Relaxed crystal structures

Sr2MgWO6 (P21/c), relaxed in r2SCAN+rVV10:
{"group": "P2_1/n", "cell": {"a": 5.596, "b": 5.568, "c": 7.863, "beta": 89.95}, "sites": [["W", "2a", 0, 0, 0], ["Mg", "2d", 0, 0, 0.5], ["Sr", "4e", 0.502, 0.993, 0.2497], ["O", "4e", 0.0473, 0.0025, 0.2412], ["O", "4e", 0.7486, 0.2312, 0.0244], ["O", "4e", 0.2298, 0.253, 0.9755]]}
